Relaxed structures from a DFT study of gaseous InMe2(nBu); name: butyldimethylindium

They can include metastable forms and fragments. An ion may have rearranged or come apart. Learned potentials proposed many of the starting structures.

The neutral form of InMe2(nBu) (6 C, 15 H and 1 In atoms, singlet), relaxed in ωB97X-D3(BJ):
22
pbc="F F F"
In 0.975 0.386 1.283
C 2.68 -0.279 2.417
H 2.887 0.421 3.243
H 2.476 -1.263 2.87
H 3.586 -0.363 1.798
C -0.941 0.543 2.262
H -1.716 0.943 1.59
H -1.267 -0.452 2.607
H -0.881 1.191 3.151
C -2.058 -0.982 -2.181
C -0.736 -0.751 -1.453
C -0.236 0.693 -1.532
C 1.1 0.901 -0.812
H -1.965 -0.744 -3.253
H -2.855 -0.342 -1.767
H -2.391 -2.029 -2.098
H 0.04 -1.425 -1.861
H -0.856 -1.036 -0.388
H -0.16 0.979 -2.598
H -1.005 1.356 -1.097
H 1.427 1.953 -0.893
H 1.895 0.301 -1.288

The cation of InMe2(nBu) (6 C, 15 H and 1 In atoms, charge +1, doublet), relaxed in ωB97X-D3(BJ):
22
pbc="F F F"
In -0.214 -1.017 -1.153
C -0.354 0.103 -2.921
H -0.327 1.177 -2.694
H 0.495 -0.151 -3.573
H -1.292 -0.14 -3.442
C -0.372 -2.627 0.181
H -0.831 -3.486 -0.33
H 0.631 -2.91 0.533
H -0.992 -2.345 1.043
C -1.316 1.063 0.809
C -0.043 1.485 1.543
C 1.118 0.496 1.393
C 1.613 0.295 0.001
H -1.204 1.14 -0.292
H -2.16 1.729 1.043
H -1.636 0.045 1.091
H -0.266 1.596 2.615
H 0.273 2.481 1.191
H 1.992 0.87 1.97
H 0.88 -0.474 1.865
H 1.629 1.148 -0.691
H 2.374 -0.477 -0.181

The anion of InMe2(nBu) (6 C, 15 H and 1 In atoms, charge -1, doublet), relaxed in ωB97X-D3(BJ):
22
pbc="F F F"
In 0.447 1.081 1.53
C 1.444 -0.866 1.963
H 1.529 -1.035 3.051
H 0.861 -1.704 1.535
H 2.461 -0.905 1.535
C -1.702 0.922 2.102
H -2.258 1.841 1.847
H -2.18 0.077 1.57
H -1.818 0.746 3.186
C 0.763 -1.358 -1.721
C -0.555 -0.703 -1.309
C -0.562 0.824 -1.466
C 0.521 1.55 -0.657
H 1.583 -1.034 -1.062
H 1.034 -1.09 -2.758
H 0.704 -2.458 -1.659
H -0.768 -0.957 -0.257
H -1.381 -1.135 -1.906
H -0.492 1.055 -2.553
H -1.555 1.19 -1.146
H 0.397 2.641 -0.776
H 1.527 1.317 -1.05
